Relaxed structures from a DFT study of an As vacancy near the interface of Al2O3 on cation-terminated In0.5Ga0.5As(001)

They can include metastable forms and reference structures, such as a clean host or a free molecule. Learned potentials proposed many of the starting structures, and made any amorphous part.

A periodic cell (Al58As47Ga28H2In28O98, net moment 1 μB), relaxed in r2SCAN:
261
Lattice="11.849 0 0 0 11.7451 0 0.4268 0.5867 31.418" pbc="T T T"
In 5.428 0.838 0.043
In 0.546 0.207 0.116
In 6.433 5.697 0.094
O 8.184 10.8 0.19
In 11.476 6.785 0.306
Ga 2.996 3.416 0.658
Ga 9.129 9.351 0.943
Ga 3.009 9.274 0.996
In 8.102 0.942 1.205
As 10.345 4.762 1.62
As 7.642 7.531 1.723
As 1.696 7.452 1.845
As 1.779 1.679 1.897
As 4.809 4.483 1.862
As 4.576 10.82 1.93
As 10.77 10.745 2.026
In 0.136 3.254 3.141
Ga 3.298 6.002 3.165
In 6.107 9.071 3.209
Ga 8.827 6.032 3.317
In 0.269 9.007 3.447
Ga 3.207 0.412 3.511
Ga 9.329 0.209 3.567
As 4.713 2.031 4.523
As 7.46 4.352 4.461
As 1.798 4.652 4.642
As 10.35 7.532 4.681
As 4.476 7.623 4.667
As 7.693 10.545 4.732
As 10.463 1.909 4.822
As 1.832 10.562 4.82
In 6.141 6.017 6
In 6.015 0.394 6.083
Ga 3.203 3.142 6.092
In 0.184 6.115 6.132
In 0.189 0.298 6.224
Ga 8.933 3.338 6.158
Ga 9.034 9.024 6.182
Ga 3.167 9.071 6.23
As 7.675 1.749 7.621
As 1.794 1.78 7.648
As 4.47 4.699 7.577
As 10.405 4.689 7.631
As 1.749 7.608 7.63
As 7.628 7.556 7.586
As 10.383 10.547 7.61
As 4.532 10.578 7.63
Ga 3.127 0.271 9.085
Ga 9.019 0.274 9.079
In 0.14 3.203 9.101
In 6.058 3.231 9.058
Ga 3.122 6.131 9.062
Ga 9.04 6.158 9.068
In 0.128 9.077 9.083
In 6.076 9.058 9.08
As 1.725 4.714 10.549
As 7.665 4.704 10.542
As 1.716 10.565 10.54
As 10.39 1.723 10.571
As 4.47 1.762 10.554
As 4.468 7.584 10.556
As 10.389 7.601 10.569
As 7.668 10.534 10.552
In 6.096 0.305 11.999
Ga 3.079 3.237 11.98
Ga 9.026 3.236 11.993
Ga 3.049 9.046 11.954
Ga 9.006 9.051 12.017
In 11.978 0.257 12.061
In 11.986 6.147 12.067
In 6.087 6.15 12.057
As 4.434 10.518 13.343
As 1.694 1.832 13.472
As 7.663 1.819 13.479
As 4.449 4.668 13.482
As 10.39 4.654 13.534
As 1.701 7.657 13.543
As 10.348 10.495 13.493
As 7.685 7.6 13.569
Ga 3.106 0.28 14.73
Ga 9.015 0.298 14.876
Ga 3.081 6.132 14.921
In 6.008 9.142 14.885
In 5.998 3.199 14.995
Ga 9.044 6.077 15.049
In 11.956 3.224 15.085
In 11.832 8.996 15.056
As 1.636 10.712 16.192
As 4.506 1.493 16.33
As 7.474 10.778 16.297
As 4.511 7.575 16.383
As 10.382 1.596 16.483
As 7.669 4.553 16.52
As 1.782 4.728 16.478
As 10.391 7.452 16.678
Ga 2.907 9.065 17.41
Ga 8.758 9.122 17.491
Ga 3.068 2.931 17.618
In 6.431 6.448 17.786
In 0.443 0.499 17.983
Ga 8.893 2.836 17.989
O 1.527 8.02 18.156
In 6.088 0.412 18.26
In 0.494 6.201 18.288
O 7.385 8.17 18.395
O 1.621 2.142 18.586
O 7.854 1.52 18.917
O 4.33 3.361 18.944
H 9.664 3.697 19.026
O 2.81 10.044 19.091
O 8.746 10.179 19.119
O 3.354 6.047 19.519
O 4.341 0.725 19.601
Al 1.353 9.008 19.586
O 5.724 10.264 19.674
O 0.713 4.639 19.764
Al 4.572 4.871 19.784
O 6.067 5.854 19.793
Al 7.219 9.314 19.752
O 11.5 9.353 19.842
O 11.676 11.774 19.921
Al 1.153 2.975 20.068
Al 10.194 10.654 20.108
Al 4.042 10.811 20.138
O 11.797 6.983 20.479
Al 4.377 2.28 20.556
Al 8.036 1.505 20.729
O 6.286 2.239 20.89
O 11.484 2.513 20.859
Al 3.091 6.84 21.002
O 2.268 8.352 20.957
O 9.6 0.512 21.094
O 2.603 2.956 21.084
Al 0.46 5.533 21.245
O 7.198 8.237 21.203
Al 11.011 8.359 21.341
O 4.754 4.059 21.379
Al 6.204 6.738 21.357
O 9.597 9.575 21.421
O 8.583 3.12 21.506
Al 11.456 0.826 21.579
O 3.19 10.658 21.804
Al 6.724 3.727 21.897
O 7.369 11.962 21.903
Al 10.309 3.298 21.97
O 2.125 5.682 22.004
O 4.553 6.941 21.99
O 4.31 1.25 22.164
O 10.962 4.933 22.238
O 1.247 0.958 22.39
Al 3.081 4.097 22.434
O 6.933 5.472 22.37
O 9.893 7.412 22.474
Al 8.497 8.578 22.5
O 0.336 9.059 22.536
Al 2.156 9.282 22.476
Al 5.999 1.134 22.562
Al 9.01 11.504 22.783
Al 2.881 12.158 22.797
O 10.892 11.464 23.004
O 11.011 2.41 23.334
O 6.528 2.735 23.345
Al 10.259 6.04 23.487
O 1.614 3.761 23.605
O 2.897 8.129 23.631
O 4.156 4.757 23.729
O 8.558 9.991 23.676
Al 1.012 2.086 23.798
Al 3.826 6.583 23.791
Al 11.793 10.232 23.826
O 8.875 1.169 23.938
O 7.627 7.706 23.851
Al 7.24 6.015 24.07
O 1.769 10.337 24.089
O 6.177 0.496 24.325
O 8.937 5.199 24.273
O 2.795 1.297 24.357
Al 7.368 1.793 24.545
O 11.719 6.376 24.462
Al 1.161 5.128 24.693
O 5.296 6.854 24.721
Al 10.305 1.734 24.947
Al 2.374 8.976 25.096
Al 8.178 8.964 25.106
O 2.593 6.008 25.213
O 12.093 1.481 25.272
Al 5.033 4.6 25.266
O 6.776 4.795 25.272
O 10.996 9.577 25.255
O 6.348 9.561 25.37
O 9.46 7.595 25.614
Al 11.366 7.768 25.734
Al 8.532 4.166 25.752
Al 6.089 11.25 25.77
Al 3.683 1.422 25.873
O 10.252 3.412 25.896
Al 5.377 8.192 25.885
O 7.855 2.523 26.009
O 4.558 3.012 26.039
O 1.209 8.33 26.229
O 3.698 8.765 26.229
O 9.755 0.529 26.294
O 1.061 4.332 26.294
O 4.575 11.761 26.496
O 8.561 9.739 26.712
Al 10.261 10.531 26.716
Al 0.693 1.044 26.875
Al 2.601 5.237 26.929
O 4.484 5.364 26.888
O 2.387 1.406 27.141
O 11.094 6.513 27.098
Al 9.326 6.68 27.111
O 6.509 7.53 27.121
O 12.077 11.17 27.116
O 6.954 12.028 27.15
Al 11.493 3.687 27.162
O 8.611 5.098 27.293
Al 8.434 1.298 27.377
Al 2.569 8.135 27.611
Al 4.742 3.62 27.806
O 11.545 2.079 27.942
O 1.881 6.507 27.978
Al 5.534 6.36 28.148
Al 7.592 8.92 28.063
O 10.768 9.473 28.245
O 2.986 3.974 28.255
Al 5.502 11.821 28.319
O 4.125 7.593 28.438
O 5.961 9.806 28.433
O 4.82 1.992 28.504
O 8.536 2.686 28.51
O 6.116 4.614 28.548
Al 12.085 6.231 28.498
O 8.812 7.548 28.492
Al 7.875 4.249 28.726
Al 12.169 10.408 28.675
Al 3.146 1.469 28.754
O 12.042 4.47 28.788
O 1.877 9.465 28.766
O 9.247 12.085 28.832
O 3.784 11.6 29.107
Al 10.608 1.356 29.325
Al 9.929 8.527 29.506
Al 5.175 8.586 29.458
Al 1.755 3.819 29.552
O 8.353 9.58 29.593
O 11.33 7.145 29.733
O 6.184 7.155 29.741
O 11.824 11.787 29.785
O 6.514 12.013 29.837
O 1.966 2.082 29.89
Al 2.972 10.303 29.876
Al 8.117 11.267 29.924
O 8.347 4.839 30.376
O 4.167 9.289 30.68
O 10.422 2.395 30.783
O 2.196 4.722 30.948
O 10.556 8.967 31.146
H 4.608 2.764 31.209
Ga 9.832 4.082 31.185
O 2.181 10.815 31.334

A periodic cell (Al58As47Ga28H2In28O98, charge -1), relaxed in r2SCAN:
261
Lattice="11.849 0 0 0 11.7451 0 0.4268 0.5867 31.418" pbc="T T T"
In 6.717 5.654 0.014
In 0.517 0.204 0.102
O 8.186 10.711 0.239
Ga 3.049 3.251 0.381
In 11.433 6.627 0.352
Ga 9.169 9.311 0.971
Ga 3.157 9.376 0.99
In 7.299 0.725 1.076
As 10.19 4.701 1.604
As 4.609 4.788 1.607
As 7.642 7.532 1.794
As 1.724 7.562 1.807
As 4.793 10.945 1.849
As 1.775 1.738 1.867
As 10.697 10.835 2.033
In 0.052 3.331 3.043
Ga 3.169 6.13 3.239
Ga 9.105 6.144 3.225
In 6.038 9.104 3.231
Ga 3.178 0.319 3.318
Ga 8.941 0.323 3.324
In 5.925 3.36 3.341
In 0.246 9.106 3.381
As 1.765 4.625 4.643
As 10.369 1.849 4.678
As 7.722 4.665 4.711
As 4.457 7.645 4.727
As 4.508 1.76 4.815
As 10.414 7.622 4.757
As 7.724 10.449 4.766
As 1.843 10.584 4.81
In 0.12 0.33 6.109
In 0.203 6.125 6.135
In 6.077 6.152 6.144
In 6.141 0.223 6.189
Ga 3.095 3.24 6.206
Ga 9.053 3.215 6.214
Ga 9.062 9.048 6.244
Ga 3.138 9.093 6.248
As 10.411 10.586 7.644
As 7.681 1.746 7.677
As 1.726 1.751 7.652
As 4.472 4.708 7.652
As 10.421 4.696 7.655
As 1.744 7.617 7.667
As 7.665 7.59 7.679
As 4.503 10.562 7.696
Ga 3.1 0.288 9.107
Ga 9.046 0.278 9.122
In 0.136 3.21 9.131
In 6.062 3.224 9.11
Ga 9.044 6.139 9.113
Ga 3.107 6.158 9.111
In 0.125 9.093 9.104
In 6.07 9.069 9.147
As 10.392 1.739 10.616
As 4.452 1.766 10.582
As 1.719 4.721 10.581
As 7.667 4.698 10.587
As 4.466 7.588 10.609
As 10.391 7.608 10.595
As 1.71 10.57 10.573
As 7.676 10.551 10.592
In 6.092 0.318 12.026
Ga 9.027 3.241 12.037
Ga 3.075 3.251 12.009
Ga 3.044 9.06 11.987
Ga 9.007 9.055 12.043
In 11.978 0.264 12.093
In 6.089 6.151 12.095
In 11.983 6.16 12.094
As 4.432 10.53 13.366
As 1.691 1.846 13.496
As 7.655 1.829 13.51
As 4.445 4.676 13.513
As 10.346 10.502 13.518
As 10.39 4.67 13.564
As 7.686 7.609 13.595
As 1.698 7.667 13.571
Ga 3.105 0.295 14.746
Ga 9.011 0.306 14.894
Ga 3.077 6.143 14.947
In 6.007 9.153 14.903
In 5.992 3.208 15.024
In 11.957 3.24 15.11
Ga 9.043 6.09 15.076
In 11.826 9.003 15.081
As 1.632 10.726 16.197
As 4.503 1.5 16.347
As 7.47 10.79 16.308
As 4.51 7.59 16.398
As 10.377 1.612 16.492
As 7.663 4.569 16.537
As 1.781 4.743 16.502
As 10.389 7.462 16.703
Ga 2.907 9.084 17.416
Ga 8.753 9.134 17.5
Ga 3.071 2.942 17.636
In 6.425 6.462 17.803
In 0.438 0.513 17.985
Ga 8.889 2.853 18
O 1.527 8.041 18.157
In 6.087 0.423 18.276
In 0.502 6.219 18.317
O 7.381 8.185 18.403
O 1.617 2.154 18.588
O 7.85 1.536 18.916
O 4.342 3.373 18.946
H 9.665 3.719 19.027
O 2.808 10.068 19.086
O 8.736 10.199 19.116
O 3.362 6.06 19.51
O 4.34 0.742 19.598
Al 1.352 9.031 19.589
O 5.72 10.279 19.67
O 0.723 4.65 19.777
Al 4.575 4.88 19.794
O 6.071 5.863 19.8
Al 7.216 9.33 19.763
O 11.496 9.367 19.834
O 11.653 11.79 19.905
Al 1.15 2.98 20.077
Al 10.184 10.668 20.107
Al 4.038 10.831 20.142
O 11.797 6.994 20.47
Al 4.391 2.288 20.574
Al 8.028 1.518 20.731
O 11.462 2.533 20.834
O 6.288 2.252 20.897
O 2.272 8.37 20.95
Al 3.096 6.858 20.993
O 9.59 0.528 21.086
O 2.611 2.957 21.078
O 7.192 8.249 21.205
Al 0.456 5.547 21.256
Al 11.008 8.374 21.337
O 4.752 4.065 21.382
Al 6.205 6.747 21.367
O 9.588 9.583 21.408
O 8.574 3.136 21.501
Al 11.427 0.848 21.571
O 3.177 10.676 21.786
Al 6.726 3.728 21.921
O 7.367 11.957 21.879
Al 10.297 3.321 21.959
O 2.127 5.71 21.989
O 4.551 6.95 21.98
O 4.328 1.231 22.166
O 10.941 4.957 22.23
O 1.225 0.966 22.33
Al 3.067 4.112 22.427
O 6.923 5.476 22.378
O 9.89 7.427 22.456
Al 8.497 8.591 22.503
O 0.341 9.075 22.523
Al 2.16 9.299 22.476
Al 6.013 1.114 22.592
Al 2.857 0.435 22.774
Al 8.997 11.517 22.788
O 10.877 11.467 22.989
O 10.998 2.412 23.301
O 6.533 2.726 23.366
O 1.56 3.801 23.529
Al 10.235 6.065 23.489
O 2.928 8.173 23.63
Al 0.995 2.109 23.746
O 4.143 4.758 23.72
O 8.556 10.001 23.673
Al 3.818 6.595 23.8
O 7.642 7.712 23.846
Al 11.793 10.247 23.817
O 8.871 1.199 23.923
Al 7.195 6.036 24.086
O 1.772 10.372 24.073
O 6.255 0.46 24.31
O 2.723 1.422 24.266
O 8.921 5.205 24.265
O 11.706 6.402 24.438
Al 7.369 1.786 24.587
Al 1.142 5.153 24.642
O 5.337 6.849 24.673
Al 10.299 1.714 24.936
Al 2.414 9.028 25.106
Al 8.177 8.975 25.114
O 12.08 1.425 25.197
Al 5.027 4.557 25.244
O 2.567 6.033 25.157
O 10.982 9.572 25.224
O 6.77 4.764 25.255
O 6.366 9.546 25.381
O 9.46 7.594 25.612
Al 8.535 4.157 25.721
Al 11.38 7.785 25.736
Al 3.637 1.414 25.775
Al 5.987 11.23 25.762
O 10.249 3.387 25.876
Al 5.413 8.164 25.875
O 4.547 2.98 25.993
O 7.855 2.514 26.068
O 4.36 11.63 26.097
O 1.07 4.299 26.206
O 1.228 8.366 26.214
O 3.731 8.691 26.223
O 9.71 0.509 26.277
O 8.568 9.729 26.726
Al 10.253 10.514 26.706
Al 0.738 0.984 26.779
O 4.437 5.359 26.813
Al 2.584 5.208 26.877
O 12.083 11.125 27.045
O 2.4 1.38 27.092
Al 11.533 3.637 27.114
O 11.112 6.514 27.077
Al 9.347 6.669 27.104
O 6.52 7.48 27.11
O 6.824 12.041 27.157
O 8.614 5.08 27.259
Al 8.383 1.249 27.418
Al 2.617 8.092 27.601
O 11.596 2.005 27.831
Al 4.694 3.576 27.77
O 1.891 6.484 27.92
Al 5.497 6.345 28.125
Al 7.634 8.899 28.1
O 2.959 3.942 28.209
O 10.815 9.398 28.186
O 4.825 1.943 28.434
O 6.037 4.612 28.451
Al 12.104 6.196 28.479
O 8.839 7.5 28.511
O 4.144 7.56 28.467
O 6.041 9.741 28.508
O 8.343 2.677 28.649
Al 0.409 10.286 28.562
Al 5.634 11.911 28.587
Al 3.162 1.406 28.715
Al 7.765 4.331 28.65
O 12.06 4.434 28.681
O 1.964 9.419 28.741
O 9.303 12.068 28.789
O 3.85 11.542 29.027
Al 10.822 1.153 29.221
Al 1.708 3.765 29.513
Al 5.22 8.535 29.498
Al 10.002 8.486 29.509
O 8.469 9.561 29.583
O 11.418 7.153 29.716
O 11.98 11.616 29.703
O 1.95 2.02 29.828
O 6.2 7.08 29.756
Al 3.022 10.295 29.875
O 6.688 12.057 29.935
Al 8.19 11.234 29.959
O 8.197 4.722 30.325
O 10.585 2.246 30.539
Ga 8.81 2.83 30.624
O 4.203 9.27 30.692
H 4.493 3.076 30.883
O 2.094 4.684 30.917
O 10.563 8.88 31.188
O 2.294 10.882 31.343

A periodic cell (Al58As47Ga28H2In28O98, charge -1), relaxed in r2SCAN:
261
Lattice="11.849 0 0 0 11.7451 0 0.4268 0.5867 31.418" pbc="T T T"
In 0.452 0.259 0.141
O 8.287 10.827 0.148
Ga 3.111 3.273 0.444
In 11.362 6.668 0.354
In 8.632 1.199 0.772
Ga 3.06 9.383 1.024
Ga 9.167 9.386 0.952
As 10.17 4.711 1.604
As 4.607 4.915 1.589
As 4.701 10.964 1.728
As 1.694 7.521 1.794
As 7.629 7.631 1.803
As 1.781 1.769 1.882
As 10.815 10.722 2.082
In 0.118 3.432 3.038
Ga 3.184 6.186 3.244
Ga 9.093 6.193 3.204
In 6 9.232 3.164
Ga 3.167 0.298 3.282
Ga 9.238 0.42 3.289
In 5.844 3.52 3.37
In 0.312 9.017 3.447
As 7.757 10.615 4.623
As 10.498 1.948 4.73
As 1.796 4.696 4.671
As 7.729 4.71 4.711
As 4.494 7.717 4.714
As 4.503 1.785 4.768
As 10.396 7.627 4.78
As 1.85 10.6 4.832
In 6.171 0.294 6.144
In 0.172 0.362 6.148
In 6.095 6.215 6.141
Ga 3.123 3.27 6.193
Ga 9.065 3.255 6.213
In 0.205 6.16 6.164
Ga 9.054 9.167 6.154
Ga 3.171 9.132 6.251
As 4.494 4.749 7.64
As 7.69 7.68 7.637
As 10.414 10.628 7.632
As 1.771 1.794 7.67
As 7.695 1.786 7.674
As 10.43 4.726 7.67
As 1.765 7.657 7.671
As 4.545 10.617 7.675
Ga 3.141 0.323 9.105
Ga 9.056 0.312 9.116
In 0.152 3.236 9.134
In 6.077 3.268 9.102
Ga 3.121 6.185 9.104
Ga 9.055 6.206 9.087
In 0.132 9.129 9.089
In 6.085 9.11 9.134
As 4.482 1.8 10.587
As 10.406 1.764 10.615
As 1.738 4.747 10.582
As 7.686 4.747 10.57
As 4.483 7.619 10.597
As 10.407 7.644 10.592
As 1.729 10.601 10.557
As 7.691 10.579 10.592
In 6.109 0.341 12.027
Ga 3.091 3.272 12.007
Ga 9.039 3.274 12.022
Ga 3.054 9.081 11.973
Ga 9.02 9.082 12.04
In 11.993 0.283 12.084
In 6.099 6.179 12.084
In 11.994 6.181 12.085
As 4.444 10.546 13.359
As 1.705 1.86 13.493
As 7.675 1.852 13.505
As 4.461 4.696 13.509
As 10.361 10.523 13.518
As 10.404 4.687 13.56
As 7.7 7.626 13.592
As 1.711 7.684 13.564
Ga 3.114 0.302 14.74
Ga 9.023 0.323 14.893
Ga 3.086 6.154 14.939
In 6.014 9.162 14.895
In 6.003 3.219 15.017
In 11.962 3.243 15.103
Ga 9.054 6.102 15.07
In 11.834 9.009 15.072
As 1.642 10.727 16.193
As 4.514 1.505 16.339
As 7.482 10.794 16.305
As 4.521 7.595 16.392
As 10.389 1.615 16.502
As 7.68 4.568 16.535
As 1.791 4.741 16.492
As 10.4 7.466 16.698
Ga 2.912 9.08 17.408
Ga 8.76 9.131 17.494
Ga 3.068 2.933 17.625
In 6.43 6.453 17.792
In 0.441 0.493 17.991
Ga 8.895 2.85 18.007
O 1.534 8.03 18.146
In 6.091 0.417 18.266
In 0.509 6.204 18.307
O 7.387 8.175 18.393
O 1.62 2.136 18.584
O 7.858 1.524 18.921
O 4.339 3.354 18.942
H 9.659 3.712 19.047
O 2.805 10.061 19.087
O 8.738 10.188 19.12
O 3.344 6.03 19.507
O 4.346 0.723 19.6
Al 1.353 9.019 19.575
O 5.72 10.259 19.673
O 0.706 4.618 19.766
Al 4.57 4.863 19.785
O 6.064 5.848 19.789
Al 7.216 9.312 19.755
O 11.491 9.335 19.817
O 11.681 11.756 19.93
Al 1.147 2.957 20.072
Al 10.193 10.643 20.109
Al 4.042 10.811 20.139
O 11.797 6.96 20.461
Al 4.379 2.274 20.56
Al 8.037 1.491 20.733
O 6.287 2.228 20.897
O 11.478 2.495 20.862
O 2.272 8.348 20.933
Al 3.081 6.828 20.989
O 9.598 0.496 21.094
O 2.605 2.936 21.073
Al 0.449 5.512 21.246
O 7.191 8.224 21.195
Al 11.006 8.337 21.32
O 4.75 4.045 21.374
Al 6.201 6.723 21.358
O 9.596 9.549 21.404
O 8.582 3.103 21.508
Al 11.45 0.811 21.59
O 3.189 10.653 21.797
Al 6.732 3.708 21.91
O 7.366 11.946 21.895
Al 10.304 3.279 21.978
O 2.118 5.669 21.99
O 4.545 6.913 21.968
O 4.31 1.24 22.165
O 10.947 4.917 22.233
O 1.242 0.943 22.389
Al 3.073 4.078 22.425
O 6.926 5.452 22.367
O 9.89 7.387 22.448
Al 8.498 8.557 22.487
O 0.338 9.041 22.499
Al 2.157 9.271 22.46
Al 6 1.119 22.567
Al 9.002 11.487 22.79
Al 2.878 12.149 22.799
O 10.886 11.436 22.999
O 10.996 2.386 23.339
O 6.538 2.715 23.358
Al 10.228 6.023 23.485
O 1.596 3.743 23.564
O 2.904 8.115 23.598
O 4.148 4.723 23.723
O 8.545 9.966 23.659
Al 1.005 2.069 23.8
Al 3.812 6.553 23.781
O 7.641 7.672 23.828
Al 11.785 10.192 23.806
O 8.868 1.145 23.946
Al 7.201 5.997 24.078
O 1.757 10.305 24.072
O 6.174 0.471 24.307
O 8.919 5.16 24.267
O 2.784 1.283 24.358
O 11.694 6.352 24.443
Al 7.362 1.762 24.57
Al 1.141 5.111 24.654
O 5.322 6.829 24.655
Al 10.294 1.71 24.974
O 2.558 6.013 25.149
Al 2.36 8.933 25.075
Al 8.168 8.921 25.092
O 10.947 9.505 25.19
O 12.087 1.478 25.272
Al 5.023 4.549 25.261
O 6.767 4.759 25.276
O 6.332 9.523 25.315
O 9.433 7.531 25.62
Al 11.344 7.724 25.734
Al 6.067 11.202 25.736
Al 8.525 4.148 25.759
Al 5.376 8.153 25.839
Al 3.681 1.387 25.881
O 10.246 3.379 25.937
O 7.884 2.494 26.029
O 4.561 2.973 26.03
O 1.071 4.287 26.232
O 1.185 8.315 26.209
O 3.695 8.696 26.187
O 9.727 0.493 26.302
O 4.556 11.705 26.455
Al 10.238 10.48 26.647
O 8.537 9.701 26.683
Al 0.724 0.974 26.849
O 4.429 5.371 26.806
Al 2.583 5.205 26.886
O 12.095 11.083 26.945
O 11.093 6.468 27.09
Al 9.329 6.624 27.131
O 6.493 7.515 27.087
O 6.937 11.98 27.09
O 2.401 1.362 27.151
Al 11.546 3.627 27.158
O 8.602 5.034 27.322
Al 8.365 1.268 27.396
Al 2.588 8.086 27.591
Al 4.701 3.611 27.802
O 11.573 2.001 27.919
O 1.876 6.476 27.923
Al 5.482 6.4 28.149
Al 7.576 8.876 28.063
O 10.768 9.414 28.143
O 2.962 3.954 28.218
Al 5.505 11.747 28.316
O 4.113 7.587 28.439
O 5.952 9.813 28.424
O 4.831 1.977 28.493
O 5.985 4.69 28.515
Al 12.094 6.193 28.497
O 8.813 7.519 28.488
Al 0.404 10.253 28.47
O 7.872 2.641 28.634
O 12.072 4.432 28.73
O 1.945 9.402 28.711
Al 3.163 1.433 28.786
Al 7.734 4.401 28.789
O 9.269 12.218 28.849
O 3.79 11.553 29.075
Al 10.859 1.11 29.33
Al 1.747 3.798 29.549
Al 9.969 8.501 29.478
Al 5.131 8.623 29.466
O 8.402 9.584 29.523
O 12.054 11.564 29.604
O 11.406 7.193 29.698
O 6.196 7.255 29.71
O 6.631 12.052 29.735
O 1.96 2.063 29.881
Al 2.91 10.326 29.904
Al 8.194 11.237 29.92
Ga 7.071 2.055 30.316
O 8.101 5.001 30.352
O 4.116 9.299 30.682
O 10.826 1.85 30.909
O 2.2 4.717 30.926
H 4.65 3.078 31.008
O 10.499 8.905 31.155
In 7.136 6.426 31.41
O 2.189 10.883 31.378
